Relaxed structures: F-43m GaP(100) on Fm-3m TmN(100)

4 cells of GaP(100) on 5 of TmN(100), with [01-1] along [01-3]; the film is strained by −1.7% and −1.7% in the plane and +1.6% along its normal. The learned potential PET-MAD placed the film on the substrate, for up to three pairs of terminations. DFT then relaxed up to 6 Å on each side of the interface, with the rest of the substrate held and the rest of the film rigid, and the same atoms of each slab alone.

The interface (28 Ga, 50 N, 28 P and 50 Tm atoms), relaxed in r2SCAN+rVV10:
156
Lattice="3.3775 6.755 0 -6.755 3.3775 0 0 0 56" pbc="T T F"
Tm -1.689 1.687 7.229
Tm -5.066 5.064 7.229
Tm -1.689 5.064 7.229
Tm 1.689 5.064 7.229
Tm -1.689 8.442 7.229
N -3.381 3.375 7.282
N -0.003 3.375 7.282
N -3.381 6.753 7.282
N -0.003 6.753 7.282
N 3.374 6.753 7.282
N -1.692 1.689 9.632
N -5.069 5.067 9.632
N -1.692 5.067 9.632
N 1.686 5.067 9.632
N -1.692 8.444 9.632
Tm -6.754 3.377 9.65
Tm -3.376 3.377 9.65
Tm 0.001 3.377 9.65
Tm -3.376 6.754 9.65
Tm 0.001 6.754 9.65
N 0 0 12.142
Tm -1.689 1.689 12.142
N -3.377 3.377 12.142
N 0 3.378 12.142
Tm -5.066 5.066 12.142
Tm -1.689 5.066 12.142
Tm 1.689 5.066 12.142
N -3.377 6.755 12.142
N 0 6.755 12.142
Tm -1.689 8.444 12.142
Tm 0 0 14.53
N -1.689 1.689 14.53
Tm -3.377 3.377 14.53
Tm 0 3.378 14.53
N -5.066 5.066 14.53
N -1.689 5.066 14.53
N 1.689 5.066 14.53
Tm -3.377 6.755 14.53
Tm 0 6.755 14.53
N -1.689 8.444 14.53
N 0 0 16.919
Tm -1.689 1.689 16.919
N -3.377 3.377 16.919
N 0 3.378 16.919
Tm -5.066 5.066 16.919
Tm -1.689 5.066 16.919
Tm 1.689 5.066 16.919
N -3.377 6.755 16.919
N 0 6.755 16.919
Tm -1.689 8.444 16.919
Tm 0 0 19.307
N -1.689 1.689 19.307
Tm -3.377 3.377 19.307
Tm 0 3.378 19.307
N -5.066 5.066 19.307
N -1.689 5.066 19.307
N 1.689 5.066 19.307
Tm -3.377 6.755 19.307
Tm 0 6.755 19.307
N -1.689 8.444 19.307
N 0 0 21.695
Tm -1.689 1.689 21.695
N -3.377 3.377 21.695
N 0 3.378 21.695
Tm -5.066 5.066 21.695
Tm -1.689 5.066 21.695
Tm 1.689 5.066 21.695
N -3.377 6.755 21.695
N 0 6.755 21.695
Tm -1.689 8.444 21.695
Tm 0 0 24.083
N -1.689 1.689 24.083
Tm -3.377 3.377 24.083
Tm 0 3.378 24.083
N -5.066 5.066 24.083
N -1.689 5.066 24.083
N 1.689 5.066 24.083
Tm -3.377 6.755 24.083
Tm 0 6.755 24.083
N -1.689 8.444 24.083
Tm -1.719 1.711 26.447
Tm -5.035 5.045 26.447
N -3.377 3.378 26.512
N -0.023 3.401 26.476
Tm -1.687 5.086 26.496
Tm 1.689 5.066 26.464
N -3.343 6.76 26.494
N -0.035 6.751 26.494
Tm -1.69 8.424 26.496
N -3.354 10.109 26.476
N -1.654 1.635 28.652
N -5.101 5.121 28.652
N 1.689 5.066 28.717
Tm -0.045 0.082 28.768
Tm 0.044 3.296 28.768
Tm -3.377 3.378 28.939
Tm 0.113 6.745 28.925
Tm -3.491 6.766 28.926
N -1.715 5.052 28.967
N -1.662 8.459 28.966
Ga -1.447 4.803 30.916
Ga -1.927 8.71 30.915
P -1.847 2.615 31.607
P -4.898 4.144 31.606
P 0.074 6.279 31.772
P -3.45 7.239 31.773
Ga 0.005 1.692 32.919
Ga 1.69 5.071 33.072
Ga -3.373 3.379 33.232
Ga -1.688 6.758 33.298
P 0.824 3.356 34.431
P 2.56 6.785 34.431
P -2.534 5.052 34.612
P -0.838 8.464 34.612
Ga -0.812 4.199 35.911
Ga -4.256 5.934 35.902
Ga 0.885 7.584 35.902
Ga -2.559 9.319 35.911
P -1.685 2.537 37.291
P -5.063 4.225 37.291
P 0.003 5.914 37.291
P -3.374 7.603 37.291
Ga 0.003 1.692 38.671
Ga -3.374 3.381 38.671
Ga 1.692 5.07 38.671
Ga -1.685 6.758 38.671
P 0.848 3.381 40.051
P -2.53 5.07 40.051
P 2.536 6.758 40.051
P -0.841 8.447 40.051
Ga -0.841 4.225 41.432
Ga -4.219 5.914 41.432
Ga 0.848 7.603 41.432
Ga -2.53 9.292 41.432
P -1.685 2.537 42.812
P -5.063 4.225 42.812
P 0.003 5.914 42.812
P -3.374 7.603 42.812
Ga 0.006 1.697 44.197
Ga -3.371 3.385 44.186
Ga 1.695 5.073 44.186
Ga -1.683 6.763 44.197
P 0.852 3.392 45.563
P -2.532 5.067 45.561
P 2.534 6.756 45.561
P -0.837 8.459 45.563
Ga -0.841 4.229 46.966
Ga -4.217 5.917 46.968
Ga 0.849 7.606 46.968
Ga -2.53 9.295 46.966
P -1.436 2.418 48.432
P -5.313 4.353 48.43
P -0.247 6.042 48.43
P -3.125 7.484 48.432
Ga -3.376 3.383 48.587
Ga 1.69 5.072 48.587

The strained slab of F-43m GaP(100) alone (28 Ga and 28 P atoms), relaxed in r2SCAN+rVV10:
56
Lattice="3.3775 6.755 0 -6.755 3.3775 0 0 0 30.24" pbc="T T F"
Ga -0.842 4.229 6.517
Ga -2.53 9.295 6.518
P -1.819 2.277 6.72
P -4.932 4.493 6.72
P 0.134 6.182 6.72
P -3.507 7.343 6.721
Ga 0.002 1.696 8.193
Ga -3.375 3.385 8.193
Ga 1.691 5.074 8.193
Ga -1.686 6.762 8.193
P 0.841 3.387 9.594
P -2.526 5.071 9.594
P 2.54 6.76 9.595
P -0.847 8.454 9.594
Ga -0.843 4.229 10.979
Ga -4.22 5.917 10.972
Ga 0.846 7.606 10.972
Ga -2.532 9.295 10.979
P -1.688 2.54 12.358
P -5.065 4.229 12.358
P 0.001 5.918 12.358
P -3.377 7.606 12.358
Ga 0.001 1.696 13.738
Ga -3.377 3.384 13.738
Ga 1.69 5.073 13.738
Ga -1.688 6.762 13.738
P 0.845 3.385 15.119
P -2.532 5.073 15.119
P 2.534 6.762 15.119
P -0.843 8.451 15.119
Ga -0.843 4.229 16.499
Ga -4.221 5.918 16.499
Ga 0.845 7.606 16.499
Ga -2.532 9.295 16.499
P -1.688 2.54 17.88
P -5.065 4.229 17.88
P 0.001 5.918 17.88
P -3.377 7.606 17.88
Ga 0.004 1.701 19.264
Ga -3.373 3.388 19.254
Ga 1.693 5.077 19.254
Ga -1.685 6.767 19.264
P 0.85 3.396 20.631
P -2.535 5.071 20.629
P 2.532 6.76 20.629
P -0.839 8.462 20.631
Ga -0.843 4.233 22.034
Ga -4.219 5.921 22.035
Ga 0.847 7.609 22.035
Ga -2.532 9.299 22.034
P -1.438 2.421 23.499
P -5.315 4.357 23.498
P -0.249 6.045 23.498
P -3.127 7.487 23.499
Ga -3.378 3.386 23.655
Ga 1.688 5.075 23.655

The interface (28 Ga, 50 N, 28 P and 50 Tm atoms), relaxed in r2SCAN+rVV10:
156
Lattice="3.3775 6.755 0 -6.755 3.3775 0 0 0 57.6" pbc="T T F"
Tm -1.689 1.687 6.756
N -3.381 3.375 6.808
N -0.003 3.375 6.808
Tm -5.066 5.064 6.756
Tm -1.689 5.064 6.756
Tm 1.689 5.064 6.756
N -3.381 6.753 6.808
N -0.003 6.753 6.808
N 3.374 6.753 6.808
Tm -1.689 8.442 6.756
N -1.692 1.689 9.159
Tm -6.754 3.377 9.177
Tm -3.376 3.377 9.177
Tm 0.001 3.377 9.177
N -5.069 5.067 9.159
N -1.692 5.067 9.159
N 1.686 5.067 9.159
Tm -3.376 6.754 9.177
Tm 0.001 6.754 9.177
N -1.692 8.444 9.159
N 0 0 11.669
Tm -1.689 1.689 11.669
N -3.377 3.377 11.669
N 0 3.378 11.669
Tm -5.066 5.066 11.669
Tm -1.689 5.066 11.669
Tm 1.689 5.066 11.669
N -3.377 6.755 11.669
N 0 6.755 11.669
Tm -1.689 8.444 11.669
Tm 0 0 14.057
N -1.689 1.689 14.057
Tm -3.377 3.377 14.057
Tm 0 3.378 14.057
N -5.066 5.066 14.057
N -1.689 5.066 14.057
N 1.689 5.066 14.057
Tm -3.377 6.755 14.057
Tm 0 6.755 14.057
N -1.689 8.444 14.057
N 0 0 16.445
Tm -1.689 1.689 16.445
N -3.377 3.377 16.445
N 0 3.378 16.445
Tm -5.066 5.066 16.445
Tm -1.689 5.066 16.445
Tm 1.689 5.066 16.445
N -3.377 6.755 16.445
N 0 6.755 16.445
Tm -1.689 8.444 16.445
Tm 0 0 18.834
N -1.689 1.689 18.834
Tm -3.377 3.377 18.834
Tm 0 3.378 18.834
N -5.066 5.066 18.834
N -1.689 5.066 18.834
N 1.689 5.066 18.834
Tm -3.377 6.755 18.834
Tm 0 6.755 18.834
N -1.689 8.444 18.834
N 0 0 21.222
Tm -1.689 1.689 21.222
N -3.377 3.377 21.222
N 0 3.378 21.222
Tm -5.066 5.066 21.222
Tm -1.689 5.066 21.222
Tm 1.689 5.066 21.222
N -3.377 6.755 21.222
N 0 6.755 21.222
Tm -1.689 8.444 21.222
Tm 0 0 23.61
N -1.689 1.689 23.61
Tm -3.377 3.377 23.61
Tm 0 3.378 23.61
N -5.066 5.066 23.61
N -1.689 5.066 23.61
N 1.689 5.066 23.61
Tm -3.377 6.755 23.61
Tm 0 6.755 23.61
N -1.689 8.444 23.61
Tm -1.699 1.677 25.993
N -3.367 3.376 25.989
N 0.019 3.395 26.035
Tm -5.05 5.072 25.987
Tm -1.665 5.058 25.994
Tm 1.693 5.066 25.997
N 0.016 6.745 26.027
N -3.394 6.75 26.019
Tm -1.683 8.449 25.984
N -3.38 10.114 26.009
N -1.615 1.671 28.234
N -1.727 8.413 28.215
Tm -6.685 3.417 28.335
N -5.058 5.03 28.28
N -1.683 5.068 28.296
Tm -0.045 3.316 28.366
Tm -3.362 3.401 28.367
N 1.663 5.064 28.38
Tm -3.3 6.675 28.35
Tm -0.053 6.849 28.416
P 1.933 4.971 30.084
P -3.403 1.909 30.74
Ga 0.652 4.721 32.101
Ga -3.932 6.962 32.139
Ga -1.859 1.652 32.334
Ga -4.608 2.915 32.34
P -0.63 3.244 33.43
P -4.066 4.907 33.372
P -2.473 8.182 33.539
P 0.997 6.53 33.551
Ga 1.006 2.305 34.84
Ga -2.375 4.064 34.805
Ga 2.675 5.72 34.947
Ga -0.712 7.398 34.884
P -3.22 2.363 36.23
P 0.158 0.661 36.271
P 1.826 3.995 36.265
P -1.545 5.708 36.254
Ga -1.539 1.493 37.638
Ga -4.917 3.182 37.638
Ga 0.149 4.87 37.638
Ga -3.228 6.559 37.638
P -0.695 3.182 39.018
P -4.072 4.87 39.018
P 0.994 6.559 39.018
P -2.384 8.248 39.018
Ga 0.994 2.337 40.399
Ga -2.384 4.026 40.399
Ga 2.682 5.715 40.399
Ga -0.695 7.404 40.399
P 0.149 0.649 41.779
P -3.228 2.337 41.779
P 1.838 4.026 41.779
P -1.539 5.715 41.779
Ga -1.539 1.493 43.16
Ga -4.917 3.182 43.16
Ga 0.149 4.87 43.16
Ga -3.228 6.559 43.16
P -0.698 3.184 44.547
P -4.071 4.869 44.518
P 0.995 6.558 44.518
P -2.387 8.25 44.547
Ga 1.016 2.328 45.905
Ga -2.406 4.039 45.917
Ga 2.66 5.728 45.917
Ga -0.673 7.394 45.905
P 0.149 0.657 47.309
P -3.229 2.332 47.31
P 1.838 4.021 47.31
P -1.54 5.723 47.309
Ga -1.34 1.889 48.63
Ga -5.113 2.79 48.618
Ga -0.046 4.479 48.618
Ga -3.028 6.955 48.63
P -0.753 3.221 50.323
P -2.442 8.287 50.323

The strained slab of F-43m GaP(100) alone (28 Ga and 28 P atoms), relaxed in r2SCAN+rVV10:
56
Lattice="3.3775 6.755 0 -6.755 3.3775 0 0 0 33.6" pbc="T T F"
P -3.057 2.26 6.856
P -4.745 7.327 6.856
Ga -1.781 1.618 8.557
Ga -4.336 2.896 8.557
Ga 0.73 4.585 8.557
Ga -3.47 6.684 8.557
P -0.526 3.102 9.878
P -3.904 4.791 9.879
P 1.162 6.479 9.879
P -2.214 8.168 9.879
Ga -2.207 3.961 11.277
Ga -5.599 5.622 11.278
Ga -0.533 7.311 11.279
Ga -3.896 9.027 11.278
P -3.06 2.259 12.655
P -6.437 3.947 12.665
P -1.371 5.636 12.665
P -4.749 7.325 12.654
Ga -1.371 1.415 14.041
Ga -4.748 3.104 14.041
Ga 0.318 4.793 14.041
Ga -3.06 6.481 14.041
P -0.526 3.104 15.422
P -3.904 4.793 15.422
P 1.162 6.481 15.422
P -2.215 8.17 15.422
Ga -2.215 3.948 16.802
Ga -5.593 5.637 16.802
Ga -0.527 7.326 16.802
Ga -3.904 9.015 16.802
P -3.06 2.26 18.183
P -6.437 3.948 18.183
P -1.371 5.637 18.183
P -4.748 7.326 18.183
Ga -1.371 1.415 19.563
Ga -4.748 3.104 19.563
Ga 0.318 4.793 19.563
Ga -3.06 6.481 19.563
P -3.903 4.792 20.922
P 1.164 6.48 20.922
P -0.529 3.106 20.95
P -2.218 8.172 20.95
Ga -2.237 3.962 22.32
Ga -5.57 5.628 22.308
Ga -0.504 7.316 22.308
Ga -3.926 9.028 22.32
P -3.06 2.254 23.713
P -6.437 3.957 23.713
P -1.371 5.645 23.713
P -4.749 7.321 23.713
Ga -1.171 1.812 25.034
Ga -4.944 2.712 25.022
Ga 0.122 4.401 25.022
Ga -2.86 6.878 25.034
P -0.584 3.143 26.727
P -2.273 8.21 26.727
